Relaxed structures from a DFT study of these cases:
- MoO2Cl2 adsorbed on Si(100)-(2×1), with one OH and one H on each dimer, and every OH on the same side of the row
- the reaction O-H* + MoO2Cl2 → O-MoO2Cl* + HCl on Si(100)-(2×1), with one OH and one H on each dimer, and every OH on the same side of the row
- the reaction O-H* + MoO2Cl2 → O-MoOCl2(OH)* on Si(100)-(2×1), with one OH and one H on each dimer, and every OH on the same side of the row
- the reaction Si-H* + MoO2Cl2 → Si-(MoO2Cl2·H)* on Si(100)-(2×1), with one OH and one H on each dimer, and every OH on the same side of the row
- the reaction MoO2Cl2 → MoOCl2(H)* + O* (in which the surface's Si-Si bond parts, with what it took from the surface in brackets) on Si(100)-(2×1), with one OH and one H on each dimer, and every OH on the same side of the row

They can include metastable forms and reference structures, such as a clean host or a free molecule. Learned potentials proposed many of the starting structures, and made any amorphous part.

A slab (Cl2H24MoO6Si56), relaxed in r2SCAN+rVV10 with the first 32 atoms held:
89
Lattice="10.8715 0 0 0 10.8715 0 0 0 30" pbc="T T F"
H 0.806 0.806 6.006
H 6.239 0.804 6
H 1.912 1.912 6.006
H 7.35 1.914 6
H 3.524 3.524 6.006
H 8.957 3.522 6
H 4.63 4.63 6.006
H 10.068 4.632 6
H 0.804 6.239 6
H 6.242 6.242 6.006
H 7.348 7.348 6.006
H 1.914 7.35 6
H 3.522 8.957 6
H 8.959 8.959 6.006
H 4.632 10.068 6
H 10.066 10.066 6.006
Si 0 0 6.928
Si 5.436 0 6.928
Si 2.718 2.718 6.928
Si 8.154 2.718 6.928
Si 0 5.436 6.928
Si 5.436 5.436 6.928
Si 2.718 8.154 6.928
Si 8.154 8.154 6.928
Si 4.077 1.359 8.287
Si 9.513 1.359 8.287
Si 1.359 4.077 8.287
Si 6.795 4.077 8.287
Si 4.077 6.795 8.287
Si 9.513 6.795 8.287
Si 1.359 9.513 8.287
Si 6.795 9.513 8.287
Si 8.131 0.026 9.644
Si 5.459 2.705 9.643
Si 10.849 2.738 9.645
Si 8.172 5.405 9.642
Si 2.696 5.461 9.646
Si 0.03 8.137 9.641
Si 5.412 8.175 9.643
Si 2.732 10.846 9.645
Si 1.346 1.349 10.929
Si 4.082 4.087 10.926
Si 6.781 6.777 10.917
Si 9.528 9.524 10.915
Si 6.798 1.371 11.076
Si 9.51 4.072 11.081
Si 1.368 6.807 11.082
Si 4.066 9.504 11.077
Si 2.74 2.692 12.218
Si 8.193 8.114 12.189
Si 10.863 0.001 12.279
Si 5.422 5.446 12.277
Si 5.428 0.006 12.448
Si 8.156 2.716 12.496
Si 0.009 5.436 12.458
Si 2.722 8.155 12.506
Si 6.892 9.429 13.605
Si 4.015 1.42 13.73
Si 1.442 3.992 13.663
Si 6.724 4.148 13.739
Si 9.461 6.858 13.72
Si 9.565 1.293 13.787
Si 4.121 6.723 13.803
Si 1.298 9.59 13.755
Si 2.205 0.533 14.947
Si 4.939 3.209 14.949
Si 7.67 5.938 14.943
Si 5.995 7.675 14.872
Si 10.378 8.647 14.947
Si 8.621 10.308 14.925
Si 0.51 2.256 14.95
Si 3.184 4.874 14.971
O 3.074 8.333 16.024
H 5.303 2.829 16.347
H 2.566 0.221 16.362
H 8.02 5.611 16.357
O 5.684 8.325 16.44
H 10.711 8.271 16.354
O 7.899 10.494 16.426
O 0.08 2.744 16.476
O 2.541 5.085 16.484
H 6.301 9.037 16.693
H 0.659 3.411 16.865
H 8.396 0.056 17.127
H 3.098 5.522 17.148
Mo 3.738 8.424 17.581
O 4.092 6.848 18.092
Cl 4.929 10.232 18.418
Cl 1.895 8.921 18.806

A slab (Cl2H24MoO6Si56), relaxed in r2SCAN+rVV10 with the first 32 atoms held:
89
Lattice="10.8715 0 0 0 10.8715 0 0 0 30" pbc="T T F"
H 0.806 0.806 6.006
H 6.239 0.804 6
H 1.912 1.912 6.006
H 7.35 1.914 6
H 3.524 3.524 6.006
H 8.957 3.522 6
H 4.63 4.63 6.006
H 10.068 4.632 6
H 0.804 6.239 6
H 6.242 6.242 6.006
H 7.348 7.348 6.006
H 1.914 7.35 6
H 3.522 8.957 6
H 8.959 8.959 6.006
H 4.632 10.068 6
H 10.066 10.066 6.006
Si 0 0 6.928
Si 5.436 0 6.928
Si 2.718 2.718 6.928
Si 8.154 2.718 6.928
Si 0 5.436 6.928
Si 5.436 5.436 6.928
Si 2.718 8.154 6.928
Si 8.154 8.154 6.928
Si 4.077 1.359 8.287
Si 9.513 1.359 8.287
Si 1.359 4.077 8.287
Si 6.795 4.077 8.287
Si 4.077 6.795 8.287
Si 9.513 6.795 8.287
Si 1.359 9.513 8.287
Si 6.795 9.513 8.287
Si 8.14 0.002 9.648
Si 5.457 2.707 9.64
Si 10.847 2.742 9.645
Si 8.175 5.413 9.646
Si 2.712 5.452 9.641
Si 0.008 8.142 9.645
Si 5.41 8.181 9.646
Si 2.736 10.851 9.643
Si 1.353 1.357 10.922
Si 4.097 4.089 10.945
Si 6.791 6.798 10.922
Si 6.796 1.354 11.044
Si 1.368 6.803 11.039
Si 9.498 9.493 10.97
Si 9.511 4.078 11.082
Si 4.074 9.518 11.081
Si 2.731 2.709 12.23
Si 10.869 0.004 12.261
Si 5.459 5.463 12.28
Si 8.126 8.108 12.302
Si 0.038 5.447 12.437
Si 5.441 0.023 12.455
Si 8.147 2.686 12.454
Si 2.692 8.159 12.461
Si 4.007 1.428 13.727
Si 1.439 4.006 13.689
Si 6.717 4.101 13.713
Si 4.092 6.72 13.722
Si 9.5 6.843 13.734
Si 6.872 9.497 13.721
Si 1.288 9.589 13.74
Si 9.591 1.306 13.75
Si 2.217 0.509 14.952
Si 0.536 2.234 14.963
Si 4.924 3.212 14.957
Si 3.199 4.922 14.969
Si 8.326 5.233 14.99
Si 5.457 8.128 15.006
Si 10.381 8.659 14.968
Si 8.673 10.39 14.983
H 9.333 4.157 15.24
O 4.428 9.007 15.935
O 6.383 7.197 16.043
H 5.305 2.834 16.349
H 2.56 0.183 16.365
H 10.763 8.295 16.363
O 8.254 0.027 16.496
O 2.76 5.412 16.484
H 4.787 9.693 16.507
O 0.314 2.636 16.555
H 10.479 3.256 16.774
H 2.187 4.82 16.983
Mo 7.523 6.316 17.197
H 8.21 10.217 17.181
Cl 9.683 5.564 17.715
O 6.61 5.152 17.957
Cl 8.042 8.246 18.402

A slab (Cl2H24MoO6Si56), relaxed in r2SCAN+rVV10 with the first 32 atoms held:
89
Lattice="10.8715 0 0 0 10.8715 0 0 0 30" pbc="T T F"
H 0.806 0.806 6.006
H 6.239 0.804 6
H 1.912 1.912 6.006
H 7.35 1.914 6
H 3.524 3.524 6.006
H 8.957 3.522 6
H 4.63 4.63 6.006
H 10.068 4.632 6
H 0.804 6.239 6
H 6.242 6.242 6.006
H 7.348 7.348 6.006
H 1.914 7.35 6
H 3.522 8.957 6
H 8.959 8.959 6.006
H 4.632 10.068 6
H 10.066 10.066 6.006
Si 0 0 6.928
Si 5.436 0 6.928
Si 2.718 2.718 6.928
Si 8.154 2.718 6.928
Si 0 5.436 6.928
Si 5.436 5.436 6.928
Si 2.718 8.154 6.928
Si 8.154 8.154 6.928
Si 4.077 1.359 8.287
Si 9.513 1.359 8.287
Si 1.359 4.077 8.287
Si 6.795 4.077 8.287
Si 4.077 6.795 8.287
Si 9.513 6.795 8.287
Si 1.359 9.513 8.287
Si 6.795 9.513 8.287
Si 8.133 0.024 9.644
Si 5.463 2.701 9.644
Si 10.848 2.74 9.641
Si 8.168 5.413 9.644
Si 2.696 5.46 9.643
Si 0.024 8.139 9.645
Si 5.412 8.174 9.643
Si 2.737 10.843 9.642
Si 1.351 1.349 10.916
Si 4.084 4.086 10.921
Si 6.787 6.794 10.927
Si 9.518 9.521 10.926
Si 6.801 1.364 11.079
Si 9.511 4.077 11.074
Si 1.361 6.798 11.078
Si 4.07 9.503 11.079
Si 2.735 2.696 12.209
Si 8.181 8.13 12.228
Si 10.869 0.008 12.265
Si 5.429 5.444 12.268
Si 8.167 2.716 12.485
Si 10.867 5.442 12.463
Si 2.714 8.148 12.494
Si 5.443 10.86 12.456
Si 4.014 1.408 13.704
Si 1.431 3.995 13.661
Si 6.744 4.154 13.726
Si 9.46 6.861 13.741
Si 6.887 9.437 13.675
Si 1.279 9.575 13.739
Si 9.581 1.299 13.773
Si 4.143 6.742 13.785
Si 2.232 0.49 14.936
Si 0.558 2.228 14.928
Si 4.963 3.187 14.91
Si 3.232 4.857 14.885
Si 7.663 5.942 14.949
Si 5.982 7.683 14.95
Si 10.36 8.657 14.961
Si 8.639 10.36 14.959
O 0.254 5.463 15.903
H 2.597 0.153 16.346
H 5.27 2.857 16.337
H 8.009 5.576 16.353
H 10.728 8.309 16.364
O 0.309 2.817 16.493
O 2.76 5.061 16.531
O 5.701 8.317 16.466
O 8.168 10.822 16.479
H 7.519 10.253 16.905
H 5.281 7.757 17.124
H 0.276 2.165 17.204
H 3.294 4.56 17.169
Mo 0.707 5.096 17.508
O 1.055 6.58 18.197
Cl 9.617 4.589 18.547
Cl 2.029 3.606 18.859

A slab (Cl2H24MoO6Si56), relaxed in r2SCAN+rVV10 with the first 32 atoms held:
89
Lattice="10.8715 0 0 0 10.8715 0 0 0 30" pbc="T T F"
H 0.806 0.806 6.006
H 6.239 0.804 6
H 1.912 1.912 6.006
H 7.35 1.914 6
H 3.524 3.524 6.006
H 8.957 3.522 6
H 4.63 4.63 6.006
H 10.068 4.632 6
H 0.804 6.239 6
H 6.242 6.242 6.006
H 7.348 7.348 6.006
H 1.914 7.35 6
H 3.522 8.957 6
H 8.959 8.959 6.006
H 4.632 10.068 6
H 10.066 10.066 6.006
Si 0 0 6.928
Si 5.436 0 6.928
Si 2.718 2.718 6.928
Si 8.154 2.718 6.928
Si 0 5.436 6.928
Si 5.436 5.436 6.928
Si 2.718 8.154 6.928
Si 8.154 8.154 6.928
Si 4.077 1.359 8.287
Si 9.513 1.359 8.287
Si 1.359 4.077 8.287
Si 6.795 4.077 8.287
Si 4.077 6.795 8.287
Si 9.513 6.795 8.287
Si 1.359 9.513 8.287
Si 6.795 9.513 8.287
Si 8.14 0.001 9.647
Si 5.453 2.708 9.64
Si 10.848 2.742 9.645
Si 8.179 5.412 9.646
Si 2.712 5.452 9.642
Si 0.009 8.138 9.645
Si 5.41 8.181 9.645
Si 2.735 10.855 9.644
Si 1.353 1.36 10.928
Si 4.092 4.087 10.95
Si 6.793 6.797 10.917
Si 6.795 1.356 11.039
Si 1.368 6.799 11.043
Si 9.498 9.49 10.967
Si 9.516 4.079 11.086
Si 4.072 9.519 11.078
Si 2.721 2.718 12.248
Si 5.465 5.459 12.274
Si 8.125 8.107 12.298
Si 10.869 10.869 12.258
Si 5.436 0.029 12.448
Si 8.15 2.683 12.449
Si 0.041 5.446 12.451
Si 2.694 8.158 12.458
Si 9.594 1.305 13.741
Si 4.002 1.426 13.729
Si 1.434 4.01 13.73
Si 6.725 4.099 13.707
Si 4.099 6.717 13.709
Si 9.494 6.845 13.738
Si 6.874 9.509 13.708
Si 1.288 9.584 13.739
Si 2.213 0.502 14.953
Si 0.525 2.22 14.986
Si 4.938 3.206 14.953
Si 3.218 4.915 14.979
Si 8.327 5.229 14.994
Si 5.463 8.133 14.984
Si 10.376 8.661 14.968
Si 8.67 10.395 14.979
H 9.337 4.158 15.247
O 4.426 8.987 15.932
O 6.397 7.206 16.013
H 5.321 2.831 16.346
H 2.564 0.168 16.363
H 10.756 8.294 16.364
O 8.231 0.026 16.488
O 2.694 5.299 16.498
H 4.774 9.71 16.464
O 0.24 2.534 16.575
H 10.628 3.333 16.819
H 3.353 5.499 17.168
Mo 7.498 6.306 17.195
H 8.196 10.218 17.175
Cl 9.619 5.515 17.764
O 6.514 5.178 17.93
Cl 8.012 8.243 18.392

A slab (Cl2H24MoO6Si56), relaxed in r2SCAN+rVV10 with the first 32 atoms held:
89
Lattice="10.8715 0 0 0 10.8715 0 0 0 30" pbc="T T F"
H 0.806 0.806 6.006
H 6.239 0.804 6
H 1.912 1.912 6.006
H 7.35 1.914 6
H 3.524 3.524 6.006
H 8.957 3.522 6
H 4.63 4.63 6.006
H 10.068 4.632 6
H 0.804 6.239 6
H 6.242 6.242 6.006
H 7.348 7.348 6.006
H 1.914 7.35 6
H 3.522 8.957 6
H 8.959 8.959 6.006
H 4.632 10.068 6
H 10.066 10.066 6.006
Si 0 0 6.928
Si 5.436 0 6.928
Si 2.718 2.718 6.928
Si 8.154 2.718 6.928
Si 0 5.436 6.928
Si 5.436 5.436 6.928
Si 2.718 8.154 6.928
Si 8.154 8.154 6.928
Si 4.077 1.359 8.287
Si 9.513 1.359 8.287
Si 1.359 4.077 8.287
Si 6.795 4.077 8.287
Si 4.077 6.795 8.287
Si 9.513 6.795 8.287
Si 1.359 9.513 8.287
Si 6.795 9.513 8.287
Si 8.13 0.021 9.645
Si 5.449 2.688 9.642
Si 10.851 2.744 9.647
Si 8.189 5.418 9.64
Si 2.693 5.457 9.645
Si 0.014 8.124 9.644
Si 5.414 8.18 9.643
Si 2.742 10.863 9.644
Si 1.368 1.375 10.932
Si 4.057 4.057 10.922
Si 6.815 6.807 10.91
Si 9.499 9.498 10.923
Si 6.787 1.355 11.079
Si 9.526 4.09 11.085
Si 1.346 6.783 11.081
Si 4.08 9.527 11.075
Si 5.484 5.39 12.177
Si 0.029 10.837 12.207
Si 2.696 2.738 12.301
Si 8.145 8.156 12.279
Si 2.709 8.16 12.442
Si 5.434 0.003 12.498
Si 8.159 2.719 12.451
Si 0.007 5.434 12.521
Si 9.591 1.263 13.634
Si 4.179 6.707 13.579
Si 6.744 4.138 13.719
Si 1.296 9.569 13.73
Si 4.004 1.434 13.751
Si 1.404 4.016 13.848
Si 9.446 6.872 13.757
Si 6.848 9.452 13.786
Si 3.299 4.979 14.893
Si 7.652 5.931 14.948
Si 5.896 7.592 14.906
Si 8.67 10.41 14.945
Si 2.215 0.488 14.952
Si 0.444 2.135 14.963
Si 4.956 3.225 14.95
Si 10.361 8.679 14.951
H 2.565 0.111 16.355
H 5.325 2.895 16.358
H 7.976 5.564 16.359
O 3.06 5.704 16.425
O 5.148 7.784 16.401
H 10.723 8.357 16.361
O 8.265 0.058 16.465
O 10.603 2.268 16.464
O 0.284 5.537 16.469
H 3.657 6.461 16.588
H 8.844 0.753 16.806
H 5.64 8.206 17.112
H 0.324 2.491 17.195
Mo 1.241 5.507 17.854
Cl 2.252 3.429 18.072
Cl 2.052 7.572 18.421
O 0.141 5.328 19.11

A slab (Cl2H24MoO6Si56), relaxed in r2SCAN+rVV10 with the first 32 atoms held:
89
Lattice="10.8715 0 0 0 10.8715 0 0 0 30" pbc="T T F"
H 0.806 0.806 6.006
H 6.239 0.804 6
H 1.912 1.912 6.006
H 7.35 1.914 6
H 3.524 3.524 6.006
H 8.957 3.522 6
H 4.63 4.63 6.006
H 10.068 4.632 6
H 0.804 6.239 6
H 6.242 6.242 6.006
H 7.348 7.348 6.006
H 1.914 7.35 6
H 3.522 8.957 6
H 8.959 8.959 6.006
H 4.632 10.068 6
H 10.066 10.066 6.006
Si 0 0 6.928
Si 5.436 0 6.928
Si 2.718 2.718 6.928
Si 8.154 2.718 6.928
Si 0 5.436 6.928
Si 5.436 5.436 6.928
Si 2.718 8.154 6.928
Si 8.154 8.154 6.928
Si 4.077 1.359 8.287
Si 9.513 1.359 8.287
Si 1.359 4.077 8.287
Si 6.795 4.077 8.287
Si 4.077 6.795 8.287
Si 9.513 6.795 8.287
Si 1.359 9.513 8.287
Si 6.795 9.513 8.287
Si 8.134 0.024 9.644
Si 5.465 2.699 9.643
Si 10.847 2.74 9.644
Si 8.168 5.412 9.645
Si 2.697 5.459 9.642
Si 0.024 8.14 9.645
Si 5.412 8.175 9.644
Si 2.735 10.845 9.644
Si 1.348 1.349 10.922
Si 4.086 4.084 10.917
Si 6.786 6.792 10.927
Si 9.516 9.522 10.929
Si 6.807 1.366 11.08
Si 9.508 4.076 11.077
Si 1.36 6.796 11.075
Si 4.072 9.507 11.08
Si 2.739 2.698 12.208
Si 8.18 8.127 12.227
Si 10.864 0.008 12.275
Si 5.427 5.439 12.266
Si 8.165 2.718 12.497
Si 10.866 5.44 12.461
Si 2.716 8.145 12.487
Si 5.449 10.865 12.456
Si 4.024 1.416 13.704
Si 1.429 3.993 13.658
Si 6.737 4.158 13.736
Si 9.454 6.854 13.741
Si 6.876 9.423 13.674
Si 1.282 9.566 13.734
Si 9.577 1.298 13.796
Si 4.141 6.737 13.777
Si 2.248 0.475 14.921
Si 0.582 2.21 14.925
Si 4.949 3.2 14.926
Si 3.212 4.871 14.894
Si 7.655 5.95 14.955
Si 5.955 7.675 14.962
Si 10.367 8.646 14.959
Si 8.627 10.33 14.952
O 0.143 5.363 15.899
H 2.599 0.153 16.339
H 5.265 2.858 16.348
H 8.006 5.58 16.356
H 10.731 8.298 16.364
O 0.381 2.731 16.529
O 2.678 5.098 16.513
O 5.505 8.15 16.483
O 7.984 10.612 16.465
H 6.071 8.81 16.898
H 8.536 0.178 17.119
H 0.788 2.171 17.203
H 3.309 4.83 17.197
Mo 0.626 5.022 17.502
O 0.913 6.52 18.188
Cl 9.556 4.446 18.541
Cl 2.01 3.592 18.862

A slab (H24O4Si56), relaxed in r2SCAN+rVV10 with the first 32 atoms held:
84
Lattice="10.8715 0 0 0 10.8715 0 0 0 30" pbc="T T F"
H 0.806 0.806 6.006
H 6.239 0.804 6
H 1.912 1.912 6.006
H 7.35 1.914 6
H 3.524 3.524 6.006
H 8.957 3.522 6
H 4.63 4.63 6.006
H 10.068 4.632 6
H 0.804 6.239 6
H 6.242 6.242 6.006
H 7.348 7.348 6.006
H 1.914 7.35 6
H 3.522 8.957 6
H 8.959 8.959 6.006
H 4.632 10.068 6
H 10.066 10.066 6.006
Si 0 0 6.928
Si 5.436 0 6.928
Si 2.718 2.718 6.928
Si 8.154 2.718 6.928
Si 0 5.436 6.928
Si 5.436 5.436 6.928
Si 2.718 8.154 6.928
Si 8.154 8.154 6.928
Si 4.077 1.359 8.287
Si 9.513 1.359 8.287
Si 1.359 4.077 8.287
Si 6.795 4.077 8.287
Si 4.077 6.795 8.287
Si 9.513 6.795 8.287
Si 1.359 9.513 8.287
Si 6.795 9.513 8.287
Si 8.131 0.023 9.644
Si 5.458 2.697 9.644
Si 10.849 2.74 9.644
Si 8.175 5.414 9.643
Si 2.696 5.459 9.644
Si 0.022 8.133 9.644
Si 5.413 8.176 9.644
Si 2.739 10.85 9.644
Si 1.356 1.357 10.922
Si 4.077 4.078 10.922
Si 6.792 6.793 10.922
Si 9.513 9.514 10.922
Si 6.796 1.362 11.08
Si 9.512 4.077 11.079
Si 1.36 6.797 11.08
Si 4.077 9.513 11.079
Si 2.729 2.705 12.237
Si 5.443 5.426 12.246
Si 8.164 8.14 12.237
Si 0.007 10.862 12.246
Si 8.159 2.715 12.48
Si 0.004 5.434 12.474
Si 2.723 8.151 12.48
Si 5.44 10.87 12.474
Si 9.583 1.28 13.729
Si 4.014 1.423 13.729
Si 1.431 3.996 13.711
Si 6.733 4.143 13.733
Si 4.147 6.716 13.729
Si 9.45 6.859 13.729
Si 6.867 9.432 13.71
Si 1.298 9.579 13.733
Si 2.218 0.506 14.943
Si 0.499 2.214 14.946
Si 4.937 3.218 14.939
Si 3.21 4.918 14.943
Si 7.654 5.941 14.943
Si 5.935 7.649 14.945
Si 10.373 8.654 14.939
Si 8.646 10.354 14.943
H 2.584 0.145 16.347
H 5.298 2.851 16.342
H 8.019 5.581 16.347
H 10.734 8.286 16.342
O 10.858 2.619 16.477
O 2.665 5.28 16.475
O 5.423 8.055 16.477
O 8.1 10.716 16.475
H 0.519 3.278 16.935
H 5.957 8.712 16.935
H 8.658 0.433 16.993
H 3.222 5.87 16.993

A slab (H24O4Si56), relaxed in r2SCAN+rVV10 with the first 32 atoms held:
84
Lattice="10.8715 0 0 0 10.8715 0 0 0 30" pbc="T T F"
H 0.806 0.806 6.006
H 6.239 0.804 6
H 1.912 1.912 6.006
H 7.35 1.914 6
H 3.524 3.524 6.006
H 8.957 3.522 6
H 4.63 4.63 6.006
H 10.068 4.632 6
H 0.804 6.239 6
H 6.242 6.242 6.006
H 7.348 7.348 6.006
H 1.914 7.35 6
H 3.522 8.957 6
H 8.959 8.959 6.006
H 4.632 10.068 6
H 10.066 10.066 6.006
Si 0 0 6.928
Si 5.436 0 6.928
Si 2.718 2.718 6.928
Si 8.154 2.718 6.928
Si 0 5.436 6.928
Si 5.436 5.436 6.928
Si 2.718 8.154 6.928
Si 8.154 8.154 6.928
Si 4.077 1.359 8.287
Si 9.513 1.359 8.287
Si 1.359 4.077 8.287
Si 6.795 4.077 8.287
Si 4.077 6.795 8.287
Si 9.513 6.795 8.287
Si 1.359 9.513 8.287
Si 6.795 9.513 8.287
Si 8.131 0.023 9.644
Si 5.457 2.696 9.643
Si 10.849 2.741 9.644
Si 8.176 5.415 9.643
Si 2.695 5.459 9.644
Si 0.022 8.132 9.644
Si 5.413 8.177 9.644
Si 2.74 10.85 9.644
Si 1.36 1.361 10.922
Si 4.077 4.078 10.922
Si 6.796 6.797 10.922
Si 9.513 9.514 10.922
Si 6.794 1.359 11.079
Si 9.512 4.077 11.079
Si 1.358 6.794 11.079
Si 4.076 9.513 11.079
Si 2.729 2.71 12.243
Si 5.448 5.427 12.241
Si 8.165 8.146 12.242
Si 0.012 10.863 12.24
Si 8.156 2.714 12.476
Si 0.003 5.432 12.478
Si 2.72 8.15 12.476
Si 5.438 10.867 12.477
Si 9.593 1.288 13.718
Si 4.012 1.422 13.731
Si 1.439 4.006 13.722
Si 6.73 4.14 13.731
Si 4.157 6.724 13.718
Si 9.448 6.858 13.731
Si 6.874 9.442 13.722
Si 1.294 9.576 13.731
Si 2.216 0.499 14.941
Si 0.51 2.221 14.945
Si 4.934 3.218 14.941
Si 3.231 4.941 14.945
Si 7.651 5.935 14.941
Si 5.946 7.657 14.945
Si 10.369 8.654 14.941
Si 8.666 10.377 14.944
H 2.582 0.135 16.344
H 5.299 2.854 16.344
H 8.016 5.571 16.344
H 10.735 8.291 16.344
O 8.284 0.04 16.475
O 0.12 2.747 16.476
O 2.849 5.473 16.477
O 5.556 8.182 16.477
H 10.36 2.205 16.959
H 2.233 4.924 16.971
H 4.923 7.64 16.958
H 7.662 10.367 16.969

A slab (ClH23MoO6Si56), relaxed in r2SCAN+rVV10 with the first 32 atoms held:
87
Lattice="10.8715 0 0 0 10.8715 0 0 0 30" pbc="T T F"
H 0.806 0.806 6.006
H 6.239 0.804 6
H 1.912 1.912 6.006
H 7.35 1.914 6
H 3.524 3.524 6.006
H 8.957 3.522 6
H 4.63 4.63 6.006
H 10.068 4.632 6
H 0.804 6.239 6
H 6.242 6.242 6.006
H 7.348 7.348 6.006
H 1.914 7.35 6
H 3.522 8.957 6
H 8.959 8.959 6.006
H 4.632 10.068 6
H 10.066 10.066 6.006
Si 0 0 6.928
Si 5.436 0 6.928
Si 2.718 2.718 6.928
Si 8.154 2.718 6.928
Si 0 5.436 6.928
Si 5.436 5.436 6.928
Si 2.718 8.154 6.928
Si 8.154 8.154 6.928
Si 4.077 1.359 8.287
Si 9.513 1.359 8.287
Si 1.359 4.077 8.287
Si 6.795 4.077 8.287
Si 4.077 6.795 8.287
Si 9.513 6.795 8.287
Si 1.359 9.513 8.287
Si 6.795 9.513 8.287
Si 8.134 0.022 9.645
Si 5.465 2.698 9.642
Si 10.848 2.742 9.643
Si 8.169 5.414 9.645
Si 2.694 5.46 9.643
Si 0.022 8.14 9.646
Si 5.413 8.174 9.644
Si 2.737 10.843 9.642
Si 1.351 1.35 10.914
Si 4.087 4.086 10.915
Si 6.79 6.795 10.929
Si 9.516 9.522 10.931
Si 6.804 1.363 11.08
Si 9.51 4.08 11.078
Si 1.356 6.797 11.079
Si 4.071 9.502 11.079
Si 2.746 2.69 12.204
Si 8.18 8.131 12.238
Si -0.001 0.011 12.265
Si 5.432 5.438 12.262
Si 8.166 2.719 12.488
Si 10.863 5.444 12.472
Si 2.713 8.144 12.491
Si 5.444 10.859 12.456
Si 1.441 3.988 13.648
Si 4.021 1.406 13.705
Si 6.738 4.151 13.73
Si 6.88 9.437 13.686
Si 1.282 9.575 13.734
Si 9.59 1.308 13.775
Si 4.142 6.73 13.771
Si 9.451 6.862 13.76
Si 2.237 0.484 14.93
Si 0.572 2.231 14.937
Si 4.965 3.179 14.925
Si 3.236 4.849 14.897
Si 5.962 7.678 14.949
Si 7.647 5.941 14.959
Si 10.356 8.674 14.96
Si 8.636 10.374 14.952
H 2.606 0.14 16.336
H 5.296 2.829 16.338
H 7.973 5.573 16.367
O 10.773 5.679 16.366
H 10.725 8.366 16.371
O 0.379 2.86 16.475
O 2.738 5.098 16.485
O 5.644 8.291 16.467
O 8.18 10.844 16.478
H 7.531 10.279 16.91
H 5.126 7.75 17.069
H 0.031 2.29 17.169
Mo 1.192 5.495 17.44
O 1.466 7.029 18.079
Cl 0.722 4.207 19.262

A slab (H24O4Si56), relaxed in r2SCAN+rVV10 with the first 32 atoms held:
84
Lattice="10.8715 0 0 0 10.8715 0 0 0 30" pbc="T T F"
H 0.806 0.806 6.006
H 6.239 0.804 6
H 1.912 1.912 6.006
H 7.35 1.914 6
H 3.524 3.524 6.006
H 8.957 3.522 6
H 4.63 4.63 6.006
H 10.068 4.632 6
H 0.804 6.239 6
H 6.242 6.242 6.006
H 7.348 7.348 6.006
H 1.914 7.35 6
H 3.522 8.957 6
H 8.959 8.959 6.006
H 4.632 10.068 6
H 10.066 10.066 6.006
Si 0 0 6.928
Si 5.436 0 6.928
Si 2.718 2.718 6.928
Si 8.154 2.718 6.928
Si 0 5.436 6.928
Si 5.436 5.436 6.928
Si 2.718 8.154 6.928
Si 8.154 8.154 6.928
Si 4.077 1.359 8.287
Si 9.513 1.359 8.287
Si 1.359 4.077 8.287
Si 6.795 4.077 8.287
Si 4.077 6.795 8.287
Si 9.513 6.795 8.287
Si 1.359 9.513 8.287
Si 6.795 9.513 8.287
Si 8.131 0.023 9.644
Si 5.456 2.696 9.643
Si 10.849 2.741 9.644
Si 8.176 5.415 9.643
Si 2.695 5.458 9.644
Si 0.021 8.131 9.643
Si 5.414 8.177 9.644
Si 2.74 10.851 9.644
Si 1.359 1.361 10.923
Si 4.073 4.075 10.922
Si 6.795 6.796 10.922
Si 9.509 9.51 10.922
Si 6.794 1.359 11.079
Si 9.514 4.08 11.08
Si 1.359 6.794 11.079
Si 4.078 9.515 11.08
Si 2.724 2.71 12.248
Si 5.447 5.422 12.236
Si 8.16 8.144 12.247
Si 0.011 10.857 12.236
Si 8.157 2.716 12.473
Si 0.006 5.433 12.481
Si 2.722 8.151 12.473
Si 5.441 10.869 12.48
Si 9.585 1.277 13.707
Si 4.016 1.426 13.733
Si 1.429 3.999 13.733
Si 6.732 4.141 13.728
Si 4.149 6.713 13.708
Si 9.451 6.862 13.734
Si 6.864 9.435 13.731
Si 1.296 9.576 13.728
Si 2.22 0.5 14.938
Si 0.491 2.197 14.942
Si 4.937 3.224 14.943
Si 3.219 4.933 14.946
Si 7.655 5.936 14.939
Si 5.927 7.635 14.942
Si 10.372 8.66 14.943
Si 8.653 10.369 14.945
H 2.578 0.133 16.342
H 5.302 2.865 16.347
H 8.013 5.569 16.343
H 10.737 8.302 16.347
O 10.812 2.547 16.476
O 2.716 5.345 16.479
O 5.378 7.992 16.475
O 8.146 10.781 16.477
H 8.683 0.567 16.93
H 3.253 6.005 16.929
H 0.509 3.111 17.009
H 5.934 8.58 16.995
